Relaxed structures from a DFT study of a Si dangling bond (backed by two Si and one Ge, a centre of the Pb family) near the interface of SiO2 on Si0.75Ge0.25(001) strained to Si

They can include metastable forms and reference structures, such as a clean host or a free molecule. Learned potentials proposed many of the starting structures, and made any amorphous part.

A reaction's end (FGe20H7O69Si113), relaxed in r2SCAN:
210
Lattice="10.8886 0 0 0 10.8886 0 0.5327 0.1803 30.2467" pbc="T T T"
O 2.818 8.199 0.146
O 8.332 2.712 0.242
Si 4.41 4.119 0.635
Si 1.66 7.104 0.589
Si 3.939 9.321 0.623
Si 1.287 1.285 0.708
Si 9.147 9.107 0.741
Si 7.253 1.569 0.757
Si 9.447 3.782 0.829
Si 7.458 7.38 0.752
Si 2.816 5.418 1.84
Si 5.585 8.206 1.934
Si 2.832 0.043 1.965
Si 5.689 2.774 2.05
Si 8.327 5.527 1.96
Si 0.101 8.206 1.96
Si 8.295 10.853 2.088
Si 0.051 2.612 2.173
Si 4.221 1.407 3.319
Si 1.506 4.074 3.312
Si 4.209 6.778 3.251
Si 1.475 9.556 3.337
Si 7.007 4.154 3.392
Si 9.706 6.808 3.369
Si 6.856 9.553 3.4
Si 9.617 1.28 3.512
Si 2.876 8.174 4.646
Si 2.881 2.763 4.703
Ge 5.538 5.45 4.736
Si 8.302 8.19 4.702
Si 8.317 2.758 4.774
Ge 0.145 5.413 4.753
Ge 0.129 10.823 4.834
Ge 5.514 10.913 4.781
Ge 1.525 1.398 6.143
Si 4.196 4.08 6.149
Ge 1.542 6.836 6.122
Ge 6.949 6.843 6.138
Si 4.16 9.502 6.131
Ge 6.936 1.412 6.169
Si 9.668 4.061 6.172
Si 9.615 9.479 6.183
Si 5.553 2.758 7.542
Si 2.874 5.448 7.534
Si 8.308 5.431 7.513
Si 5.548 8.196 7.52
Si 11.009 8.155 7.524
Si 2.85 10.875 7.522
Si 8.298 10.888 7.539
Si 0.132 2.728 7.551
Si 4.19 1.381 8.863
Si 9.644 1.371 8.909
Si 1.519 4.071 8.888
Si 6.954 4.085 8.892
Si 4.21 6.832 8.903
Si 9.656 6.792 8.874
Si 1.484 9.515 8.878
Si 6.921 9.537 8.887
Si 8.3 8.163 10.212
Si 2.887 2.739 10.263
Si 8.304 2.748 10.285
Ge 5.578 5.439 10.283
Ge 11.007 5.405 10.266
Si 2.854 8.201 10.269
Ge 5.528 10.91 10.264
Ge 11.003 10.861 10.286
Si 9.604 9.473 11.633
Ge 1.539 1.371 11.673
Ge 6.894 1.418 11.695
Si 4.223 4.068 11.685
Si 9.66 4.064 11.7
Ge 1.516 6.794 11.669
Ge 6.981 6.831 11.69
Si 4.17 9.566 11.678
Si 11.044 2.718 13.042
Si 10.939 8.106 13.004
Si 5.56 8.232 12.992
Si 8.233 10.824 12.97
Si 2.915 5.431 13.06
Si 8.338 5.433 13.092
Si 2.864 10.905 13.13
Si 5.54 2.786 13.156
Si 9.609 1.288 14.24
Si 1.424 9.432 14.312
Si 1.561 4.055 14.403
Si 4.27 6.88 14.367
Si 6.897 9.525 14.41
Si 6.979 4.138 14.502
Si 9.65 6.8 14.497
Si 4.194 1.418 14.555
Si 10.895 10.751 15.579
Si 8.379 2.651 15.693
Si 2.812 8.158 15.693
Ge 11.098 5.412 15.812
Ge 5.77 5.742 15.847
Si 8.269 8.215 15.804
Si 3.032 2.972 15.941
Ge 5.601 10.909 15.88
O 1.057 0.9 16.295
Si 10.073 3.625 16.979
Si 7.302 1.163 17.141
Si 4.208 4.603 17.086
Si 1.817 6.58 17.122
Si 3.963 9.633 17.063
Si 9.417 9.757 17.088
Si 0.808 2.017 17.439
O 2.317 2.627 17.441
Ge 6.913 7.206 17.504
H 3.033 10.626 17.649
O 8.376 10.911 17.65
O 3.028 5.608 17.651
H 9.633 3.991 18.337
O 6.802 2.017 18.44
O 5.003 3.977 18.363
O 1.096 7.207 18.441
O 10 8.978 18.414
Si 5.307 8.598 18.625
O 0.335 1.217 18.773
Si 6.313 3.407 19.11
O 7.532 4.485 19.15
O 9.574 6.422 19.167
Si 10.62 7.67 19.157
Si 7.99 6.042 19.373
O 5.905 9.889 19.468
O 4.774 7.541 19.771
F 2.826 9.657 19.999
H 2.147 10.219 20.346
Si 10.913 1.261 20.35
O 5.853 3.096 20.613
O 9.333 1.196 20.72
O 10.999 8.131 20.665
O 0.681 2.605 20.915
O 7.751 6.346 20.966
Si 5.616 10.424 20.975
O 0.692 10.766 20.956
O 4.616 0.799 21.08
O 3.264 3.003 21.243
Si 4.568 7.683 21.377
Si 4.715 2.362 21.487
O 1.581 4.985 21.641
Si 10.887 9.424 21.62
O 7.021 10.951 21.561
O 3.045 7.282 21.743
Si 8.571 0.288 21.842
Si 1.789 3.37 21.805
O 4.998 9.186 21.827
O 9.322 9.74 21.863
O 5.512 6.652 22.19
Si 7.018 6.122 22.401
Si 2.331 6.089 22.561
O 7.016 4.562 22.867
O 5.206 2.568 23.018
O 0.76 9.173 23.008
O 8.734 0.998 23.275
O 1.533 2.835 23.305
O 3.464 5.248 23.355
O 7.703 6.986 23.592
O 1.337 6.707 23.669
Si 6.218 3.531 23.841
H 1.989 3.242 24.05
Si 0.658 8.073 24.19
O 10.014 7.758 24.497
Si 8.088 1.225 24.733
O 7.208 2.582 24.696
O 5.364 4.413 24.899
Si 3.925 5.135 24.889
Si 8.572 7.23 24.934
O 7.186 10.813 25.137
O 1.363 8.642 25.508
O 2.77 4.201 25.55
O 4.023 6.595 25.562
O 8.713 5.823 25.741
O 9.323 1.442 25.753
O 7.946 8.376 25.903
O 5.429 8.846 25.944
Si 6.876 9.571 26.144
H 2.827 10.622 26.085
O 0.757 2.704 26.385
Si 4.534 7.681 26.651
Si 2.143 9.462 26.663
Si 2.034 3.579 26.848
Si 10.155 2.25 26.872
O 9.352 3.623 27.21
Si 8.961 5.201 27.217
O 3.244 8.426 27.291
O 3.104 2.628 27.592
O 6.924 10.202 27.642
O 5.272 4.171 27.651
O 1.623 4.808 27.802
O 5.395 6.852 27.756
O 1.085 9.981 27.774
O 10.173 6.045 27.919
O 5.368 1.463 27.964
O 10.348 1.212 28.109
O 7.593 5.371 28.053
Si 4.562 2.833 28.253
Si 6.011 5.462 28.326
Si 6.152 0.25 28.714
Si 0.574 5.551 28.778
Si 11.019 10.787 28.8
O 9.912 9.764 29.409
O 1.375 6.754 29.502
O 5.102 10.21 29.529
H 7.709 7.328 29.563
O 7.22 0.952 29.695
O 4.426 3.125 29.842
O 10.917 4.47 29.84
O 5.759 5.381 29.932
H 2.345 2.416 29.972
O 0.962 0.354 30.105

A reaction's end (FGe20H7O69Si113), relaxed in r2SCAN:
210
Lattice="10.8886 0 0 0 10.8886 0 0.5327 0.1803 30.2467" pbc="T T T"
O 2.82 8.201 0.148
O 8.333 2.714 0.241
Si 4.414 4.119 0.631
Si 1.663 7.104 0.589
Si 3.94 9.323 0.625
Si 1.289 1.286 0.707
Si 7.459 7.382 0.747
Si 9.149 9.11 0.736
Si 7.255 1.572 0.756
Si 9.45 3.782 0.828
Si 2.818 5.417 1.837
Si 5.586 8.206 1.933
Si 2.832 0.044 1.966
Si 5.69 2.775 2.05
Si 8.328 5.529 1.956
Si 0.1 8.207 1.957
Si 8.294 10.853 2.086
Si 0.05 2.61 2.173
Si 4.208 6.778 3.249
Si 4.219 1.409 3.319
Si 1.505 4.075 3.309
Si 1.473 9.558 3.335
Si 7.006 4.157 3.39
Si 9.704 6.811 3.367
Si 6.855 9.555 3.399
Si 9.614 1.28 3.512
Si 2.873 8.174 4.643
Si 2.878 2.765 4.702
Ge 5.536 5.451 4.735
Si 8.299 8.191 4.701
Si 8.313 2.76 4.772
Ge 0.142 5.414 4.75
Ge 0.125 10.823 4.832
Ge 5.511 10.914 4.781
Ge 1.518 1.4 6.141
Si 4.192 4.083 6.148
Ge 1.538 6.838 6.12
Ge 6.945 6.844 6.136
Si 4.154 9.502 6.13
Ge 6.931 1.414 6.167
Si 9.663 4.063 6.17
Si 9.61 9.481 6.183
Si 11.013 2.729 7.549
Si 5.547 2.76 7.541
Si 8.302 5.432 7.511
Si 2.869 5.451 7.532
Si 5.542 8.197 7.519
Si 11.004 8.156 7.522
Si 2.841 10.874 7.519
Si 8.292 10.89 7.537
Si 4.181 1.38 8.856
Si 9.634 1.375 8.91
Si 1.511 4.074 8.884
Si 6.947 4.088 8.892
Si 4.202 6.834 8.903
Si 9.651 6.792 8.87
Si 1.474 9.519 8.88
Si 6.913 9.539 8.884
Si 8.293 8.164 10.205
Si 2.877 2.736 10.254
Si 8.294 2.75 10.287
Ge 5.568 5.439 10.285
Ge 11 5.407 10.264
Si 2.847 8.206 10.268
Ge 5.517 10.912 10.259
Ge 10.988 10.862 10.29
Si 9.583 9.475 11.636
Ge 1.53 1.374 11.67
Ge 6.875 1.421 11.694
Si 4.208 4.061 11.679
Si 9.653 4.068 11.698
Ge 1.506 6.802 11.665
Ge 6.975 6.837 11.685
Si 4.161 9.572 11.679
Si 11.036 2.718 13.039
Si 2.901 5.427 13.046
Si 10.928 8.115 13.003
Si 5.556 8.24 12.99
Si 8.2 10.821 12.973
Si 8.33 5.438 13.088
Si 2.855 10.912 13.131
Si 5.518 2.781 13.161
Si 9.595 1.278 14.221
Si 4.277 6.862 14.343
Si 1.416 9.44 14.312
Si 1.547 4.066 14.399
Si 6.861 9.534 14.437
Si 6.966 4.137 14.486
Si 9.639 6.811 14.493
Si 4.164 1.425 14.576
Si 10.891 10.767 15.577
Si 8.362 2.645 15.663
Si 2.797 8.116 15.652
Ge 11.073 5.412 15.809
Ge 5.772 5.74 15.841
Si 8.272 8.235 15.804
Ge 5.547 10.912 15.933
Si 3.007 2.995 15.953
O 1.024 0.976 16.239
Si 10.025 3.636 16.967
Si 7.297 1.176 17.137
Si 4.212 4.614 17.097
Si 1.804 6.57 17.109
Si 3.93 9.535 17.081
Si 9.421 9.774 17.098
Si 0.76 2.038 17.433
O 2.253 2.689 17.439
Ge 6.94 7.195 17.501
O 8.362 10.917 17.644
O 3.026 5.62 17.651
F 2.788 10.398 17.832
H 9.558 4.023 18.308
O 6.854 2.068 18.428
O 5.034 4.036 18.379
O 1.101 7.237 18.416
O 9.986 8.988 18.425
H 3.906 1.599 18.553
Si 5.324 8.559 18.639
H 4.538 1.226 18.652
O 11.172 1.212 18.741
Si 6.326 3.427 19.129
O 7.54 4.508 19.218
O 9.595 6.439 19.192
Si 10.637 7.694 19.165
Si 8.013 6.06 19.402
O 5.855 9.882 19.48
O 4.777 7.511 19.785
Si 10.925 1.238 20.335
O 5.85 3.059 20.613
O 9.34 1.177 20.719
O 11.059 8.15 20.658
O 0.683 2.609 20.864
O 7.764 6.394 20.988
Si 5.634 10.391 21.012
O 0.72 10.787 20.957
O 4.646 0.762 21.175
O 3.267 2.97 21.248
Si 4.574 7.639 21.394
Si 4.72 2.343 21.51
O 1.59 4.965 21.623
Si 10.965 9.452 21.614
O 7.065 10.855 21.566
O 3.041 7.26 21.733
Si 8.61 0.256 21.848
Si 1.783 3.346 21.78
O 4.968 9.153 21.827
O 9.39 9.727 21.897
O 5.517 6.619 22.209
Si 7.038 6.126 22.419
Si 2.322 6.066 22.555
O 7.053 4.562 22.867
O 5.215 2.591 23.033
O 0.83 9.168 23.007
O 8.725 0.997 23.271
O 1.506 2.821 23.282
O 3.461 5.239 23.353
O 7.694 6.998 23.615
O 1.325 6.685 23.658
Si 6.239 3.545 23.847
H 1.978 3.212 24.024
Si 0.673 8.068 24.178
O 10.018 7.781 24.47
Si 8.094 1.228 24.732
O 7.219 2.591 24.706
O 5.387 4.444 24.893
Si 3.934 5.139 24.885
Si 8.59 7.246 24.939
O 7.189 10.82 25.145
O 1.368 8.604 25.517
O 2.792 4.195 25.553
O 4.02 6.602 25.554
O 9.332 1.441 25.749
O 8.742 5.838 25.741
O 7.969 8.389 25.915
O 5.446 8.84 25.94
Si 6.887 9.574 26.148
H 2.813 10.612 26.057
O 0.765 2.705 26.374
Si 4.541 7.682 26.645
Si 2.143 9.452 26.654
Si 2.041 3.578 26.843
Si 10.165 2.252 26.865
O 9.364 3.627 27.204
Si 8.971 5.204 27.215
O 3.258 8.436 27.29
O 3.102 2.624 27.598
O 5.273 4.165 27.647
O 6.926 10.2 27.649
O 5.396 6.846 27.75
O 1.624 4.807 27.796
O 1.088 9.977 27.766
O 10.175 6.047 27.931
O 5.368 1.46 27.962
O 7.595 5.367 28.04
O 10.359 1.217 28.104
Si 4.563 2.83 28.252
Si 6.014 5.457 28.318
Si 6.153 0.25 28.715
Si 0.58 5.548 28.779
Si 11.027 10.789 28.793
O 9.917 9.77 29.406
O 1.383 6.752 29.501
O 5.103 10.213 29.533
H 7.707 7.329 29.559
O 7.22 0.957 29.694
O 4.431 3.122 29.842
O 10.928 4.467 29.843
O 5.765 5.377 29.926
H 2.348 2.425 29.98
O 0.975 0.354 30.095

A reaction's end (FGe20H7O69Si113), relaxed in r2SCAN:
210
Lattice="10.8886 0 0 0 10.8886 0 0.5327 0.1803 30.2467" pbc="T T T"
O 2.819 8.203 0.147
O 8.332 2.717 0.241
Si 4.415 4.123 0.632
Si 1.661 7.107 0.588
Si 3.94 9.325 0.623
Si 1.289 1.29 0.708
Si 7.459 7.385 0.748
Si 9.149 9.114 0.736
Si 7.254 1.574 0.757
Si 9.45 3.785 0.827
Si 2.818 5.42 1.836
Si 5.586 8.208 1.933
Si 2.832 0.046 1.965
Si 8.328 5.532 1.956
Si 0.1 8.21 1.958
Si 5.691 2.778 2.051
Si 8.294 10.856 2.087
Si 0.049 2.614 2.173
Si 4.208 6.781 3.249
Si 4.22 1.411 3.319
Si 1.506 4.077 3.31
Si 1.474 9.56 3.335
Si 7.008 4.16 3.391
Si 9.704 6.813 3.367
Si 6.855 9.556 3.399
Si 9.615 1.283 3.512
Si 2.874 8.176 4.643
Si 2.879 2.766 4.703
Ge 5.537 5.453 4.735
Si 8.299 8.193 4.702
Si 8.315 2.762 4.773
Ge 0.143 5.417 4.751
Ge 0.126 10.826 4.832
Ge 5.511 10.916 4.781
Ge 1.521 1.401 6.142
Si 4.194 4.084 6.148
Ge 1.539 6.84 6.12
Ge 6.946 6.846 6.137
Si 4.155 9.504 6.13
Ge 6.933 1.416 6.167
Si 9.665 4.064 6.171
Si 9.612 9.482 6.183
Si 11.015 2.73 7.55
Si 5.55 2.761 7.541
Si 8.303 5.433 7.512
Si 2.87 5.452 7.532
Si 5.543 8.198 7.52
Si 11.006 8.157 7.522
Si 2.843 10.875 7.521
Si 8.293 10.891 7.538
Si 4.185 1.381 8.858
Si 9.637 1.375 8.911
Si 1.514 4.074 8.885
Si 6.949 4.088 8.894
Si 4.204 6.835 8.904
Si 9.653 6.793 8.871
Si 1.476 9.519 8.882
Si 6.916 9.54 8.886
Si 8.295 8.164 10.207
Si 2.881 2.737 10.255
Si 8.298 2.75 10.288
Ge 5.57 5.442 10.285
Ge 11.003 5.407 10.264
Si 2.848 8.205 10.271
Ge 5.521 10.913 10.261
Ge 10.991 10.862 10.291
Si 9.587 9.474 11.638
Ge 1.535 1.373 11.67
Ge 6.884 1.419 11.697
Si 4.213 4.063 11.68
Si 9.656 4.068 11.7
Ge 1.507 6.798 11.669
Ge 6.976 6.838 11.687
Si 4.164 9.572 11.679
Si 11.039 2.716 13.04
Si 10.929 8.112 13.006
Si 5.558 8.241 12.991
Si 8.207 10.818 12.978
Si 2.907 5.427 13.052
Si 8.332 5.438 13.088
Si 2.856 10.909 13.131
Si 5.528 2.785 13.157
Si 9.604 1.276 14.227
Si 4.274 6.869 14.347
Si 1.422 9.431 14.313
Si 1.54 4.07 14.404
Si 6.861 9.538 14.44
Si 6.973 4.138 14.492
Si 9.633 6.811 14.497
Si 4.178 1.423 14.565
Si 10.893 10.753 15.579
Si 8.365 2.636 15.667
Si 2.813 8.13 15.667
Ge 11.073 5.42 15.815
Ge 5.779 5.752 15.838
Si 8.259 8.228 15.811
Si 3.025 3.002 15.93
Ge 5.552 10.919 15.932
O 1.043 0.936 16.272
Si 10.032 3.635 16.968
Si 7.294 1.172 17.146
Si 4.221 4.627 17.092
Si 1.807 6.58 17.109
Si 3.916 9.586 17.083
Si 9.415 9.764 17.097
Si 0.756 2.026 17.434
O 2.287 2.639 17.452
Ge 6.921 7.206 17.521
O 3.017 5.61 17.645
O 8.365 10.915 17.645
H 2.869 10.423 17.718
H 3.38 1.906 18.334
H 9.575 3.996 18.321
O 6.873 2.076 18.427
O 5.035 4.05 18.377
O 1.101 7.236 18.419
O 9.99 8.984 18.424
Si 5.295 8.584 18.635
F 4.12 1.429 18.703
O 11.199 1.212 18.757
Si 6.315 3.416 19.132
O 7.529 4.505 19.223
O 9.59 6.431 19.179
Si 10.632 7.686 19.165
Si 8.007 6.055 19.404
O 5.858 9.877 19.494
O 4.726 7.526 19.763
Si 10.928 1.227 20.351
O 5.844 3.043 20.615
O 9.341 1.159 20.717
O 11.05 8.138 20.66
O 0.676 2.597 20.889
O 7.78 6.396 20.991
Si 5.631 10.379 21.027
O 0.725 10.772 20.959
O 4.646 0.738 21.249
O 3.26 2.958 21.247
Si 4.559 7.627 21.378
Si 4.713 2.329 21.513
O 1.585 4.953 21.636
Si 10.966 9.438 21.621
O 7.07 10.835 21.573
O 3.029 7.251 21.737
Si 1.784 3.334 21.797
O 4.974 9.128 21.832
Si 8.611 0.244 21.853
O 9.396 9.719 21.911
O 5.506 6.588 22.164
Si 7.03 6.121 22.409
Si 2.318 6.057 22.564
O 7.06 4.56 22.863
O 5.201 2.611 23.036
O 0.838 9.152 23.01
O 8.728 0.997 23.27
O 1.517 2.809 23.299
O 3.463 5.235 23.358
O 7.657 7.002 23.617
O 1.321 6.67 23.671
Si 6.238 3.551 23.844
H 1.997 3.199 24.037
Si 0.661 8.053 24.18
O 9.999 7.769 24.44
Si 8.093 1.231 24.729
O 7.217 2.591 24.701
O 5.399 4.457 24.896
Si 3.94 5.14 24.889
Si 8.573 7.246 24.929
O 7.188 10.823 25.144
O 1.333 8.586 25.533
O 2.803 4.191 25.561
O 4.017 6.606 25.553
O 9.331 1.446 25.748
O 8.732 5.84 25.737
O 7.968 8.393 25.911
O 5.444 8.844 25.942
H 2.789 10.6 26.027
Si 6.886 9.577 26.147
O 0.764 2.711 26.376
Si 4.536 7.687 26.645
Si 2.127 9.447 26.647
Si 2.041 3.581 26.847
Si 10.162 2.257 26.863
O 9.36 3.632 27.201
Si 8.966 5.209 27.21
O 3.251 8.441 27.284
O 3.097 2.625 27.608
O 5.267 4.169 27.649
O 6.927 10.203 27.648
O 1.622 4.814 27.794
O 5.389 6.851 27.752
O 1.087 9.986 27.767
O 10.17 6.051 27.927
O 5.366 1.463 27.962
O 7.59 5.372 28.038
O 10.356 1.222 28.104
Si 4.561 2.832 28.256
Si 6.01 5.461 28.317
Si 6.153 0.253 28.714
Si 0.576 5.553 28.776
Si 11.025 10.795 28.793
O 9.916 9.775 29.407
O 1.378 6.756 29.5
O 5.103 10.214 29.532
H 7.708 7.33 29.56
O 7.219 0.959 29.695
O 4.434 3.123 29.846
O 10.924 4.471 29.84
O 5.764 5.381 29.926
H 2.35 2.43 29.984
O 0.972 0.361 30.096

A reaction's end (FGe20H7O69Si113), relaxed in r2SCAN:
210
Lattice="10.8886 0 0 0 10.8886 0 0.5327 0.1803 30.2467" pbc="T T T"
O 2.82 8.199 0.15
O 8.332 2.711 0.242
Si 4.408 4.116 0.632
Si 1.663 7.103 0.592
Si 3.941 9.322 0.625
Si 1.287 1.282 0.706
Si 9.148 9.104 0.742
Si 7.254 1.567 0.755
Si 9.447 3.78 0.833
Si 7.458 7.379 0.753
Si 2.817 5.416 1.841
Si 5.586 8.205 1.936
Si 2.832 0.043 1.965
Si 5.688 2.771 2.047
Si 8.326 5.526 1.961
Si 0.101 8.205 1.961
Si 8.295 10.852 2.088
Si 0.05 2.608 2.174
Si 4.22 1.407 3.319
Si 1.505 4.073 3.311
Si 4.208 6.778 3.252
Si 1.474 9.557 3.337
Si 7.004 4.154 3.391
Si 9.704 6.809 3.37
Si 6.856 9.554 3.401
Si 9.615 1.279 3.514
Si 2.874 8.175 4.646
Si 2.88 2.764 4.703
Ge 5.537 5.45 4.737
Si 8.301 8.191 4.703
Si 8.315 2.759 4.774
Ge 0.144 5.414 4.753
Ge 0.127 10.824 4.834
Ge 5.513 10.914 4.781
Ge 1.522 1.401 6.142
Si 4.194 4.083 6.149
Ge 1.539 6.838 6.122
Ge 6.947 6.844 6.137
Si 4.158 9.504 6.132
Ge 6.933 1.414 6.169
Si 9.665 4.064 6.172
Si 9.613 9.481 6.184
Si 5.55 2.761 7.542
Si 8.306 5.435 7.513
Si 2.872 5.452 7.534
Si 5.546 8.198 7.52
Si 11.007 8.157 7.524
Si 2.847 10.878 7.521
Si 8.295 10.891 7.539
Si 11.018 2.731 7.551
Si 4.184 1.386 8.863
Si 9.64 1.376 8.91
Si 1.515 4.076 8.888
Si 6.951 4.089 8.891
Si 4.207 6.835 8.903
Si 9.653 6.796 8.874
Si 1.482 9.52 8.878
Si 6.918 9.541 8.887
Si 8.297 8.168 10.212
Si 2.883 2.745 10.264
Si 8.3 2.753 10.286
Ge 5.574 5.441 10.284
Ge 11.004 5.411 10.267
Si 2.852 8.206 10.268
Ge 5.522 10.915 10.26
Ge 11.001 10.867 10.285
Si 9.602 9.48 11.633
Ge 1.534 1.379 11.675
Ge 6.884 1.424 11.692
Si 4.218 4.073 11.69
Si 9.656 4.07 11.699
Ge 1.514 6.802 11.669
Ge 6.977 6.836 11.689
Si 4.165 9.573 11.677
Si 11.038 2.725 13.043
Si 10.94 8.118 13.005
Si 5.555 8.239 12.99
Si 8.224 10.832 12.962
Si 2.909 5.439 13.063
Si 8.335 5.439 13.092
Si 2.861 10.914 13.131
Si 5.532 2.787 13.161
Si 9.594 1.295 14.234
Si 1.42 9.449 14.317
Si 1.555 4.063 14.404
Si 4.268 6.89 14.369
Si 6.895 9.528 14.405
Si 6.974 4.142 14.497
Si 9.65 6.81 14.491
Si 4.181 1.423 14.567
Si 10.888 10.774 15.576
Si 8.375 2.663 15.693
Si 2.801 8.165 15.698
Ge 11.091 5.422 15.81
Ge 5.766 5.743 15.843
Si 8.279 8.23 15.796
Ge 5.607 10.915 15.881
Si 3.016 2.979 15.952
O 1.028 0.964 16.255
Si 10.062 3.645 16.982
Si 7.303 1.174 17.142
Si 4.201 4.609 17.087
Si 1.808 6.584 17.124
Si 4.004 9.603 17.069
Si 9.421 9.771 17.09
Si 0.79 2.033 17.446
O 2.292 2.661 17.448
Ge 6.942 7.188 17.489
O 8.369 10.916 17.65
O 3.027 5.623 17.651
F 3.022 10.674 17.774
H 9.607 4.027 18.329
O 6.791 2.021 18.44
O 5.004 3.991 18.36
O 1.097 7.219 18.445
O 9.99 8.976 18.41
Si 5.353 8.567 18.636
O 11.174 1.218 18.752
Si 6.306 3.411 19.113
O 7.529 4.484 19.159
O 9.581 6.43 19.191
Si 10.621 7.685 19.169
Si 8 6.035 19.381
O 5.914 9.88 19.471
O 4.828 7.515 19.792
H 2.62 8.993 19.902
H 2.7 9.727 19.975
Si 10.893 1.273 20.34
O 5.833 3.101 20.611
O 9.304 1.224 20.711
O 11.02 8.162 20.662
O 0.654 2.646 20.861
O 4.609 0.794 21.047
O 7.74 6.34 20.969
Si 5.624 10.43 20.974
O 0.66 10.821 20.986
O 3.243 2.994 21.242
Si 4.597 7.672 21.397
Si 4.695 2.356 21.475
O 1.583 4.999 21.619
Si 10.902 9.469 21.609
O 7.016 10.953 21.577
O 3.066 7.273 21.725
Si 8.576 0.293 21.835
Si 1.761 3.377 21.775
O 4.967 9.2 21.809
O 9.318 9.741 21.845
O 5.536 6.675 22.245
Si 7.038 6.113 22.418
Si 2.333 6.09 22.549
O 7.01 4.551 22.87
O 5.195 2.552 23.006
O 0.753 9.192 23.007
O 8.741 0.992 23.276
O 1.477 2.852 23.274
O 3.461 5.248 23.347
O 7.754 6.968 23.593
O 1.344 6.724 23.65
Si 6.206 3.513 23.835
H 1.951 3.233 24.021
Si 0.674 8.092 24.184
O 10.041 7.766 24.541
Si 8.089 1.216 24.729
O 7.196 2.565 24.689
O 5.349 4.392 24.893
Si 3.918 5.129 24.882
Si 8.598 7.225 24.949
O 7.193 10.8 25.136
O 2.755 4.205 25.543
O 1.407 8.66 25.487
O 4.029 6.586 25.56
O 9.316 1.442 25.756
O 8.728 5.814 25.752
O 7.947 8.363 25.909
O 5.433 8.838 25.939
Si 6.88 9.561 26.144
H 2.854 10.636 26.121
O 0.757 2.697 26.383
Si 4.539 7.673 26.649
Si 2.161 9.464 26.667
Si 2.033 3.575 26.843
Si 10.156 2.243 26.873
O 9.359 3.617 27.224
Si 8.969 5.195 27.228
O 3.253 8.418 27.296
O 3.11 2.626 27.58
O 5.28 4.166 27.649
O 6.923 10.194 27.642
O 1.625 4.798 27.808
O 5.403 6.846 27.753
O 1.086 9.966 27.771
O 10.178 6.041 27.931
O 5.37 1.46 27.964
O 10.353 1.202 28.107
O 7.599 5.365 28.061
Si 4.565 2.831 28.249
Si 6.016 5.457 28.326
Si 6.154 0.246 28.713
Si 0.58 5.545 28.784
Si 11.024 10.778 28.797
O 9.915 9.759 29.41
O 1.383 6.75 29.503
O 5.104 10.209 29.531
H 7.707 7.329 29.564
O 7.224 0.949 29.692
O 4.423 3.125 29.838
O 10.925 4.468 29.85
O 5.758 5.379 29.932
H 2.341 2.416 29.972
O 0.97 0.347 30.1
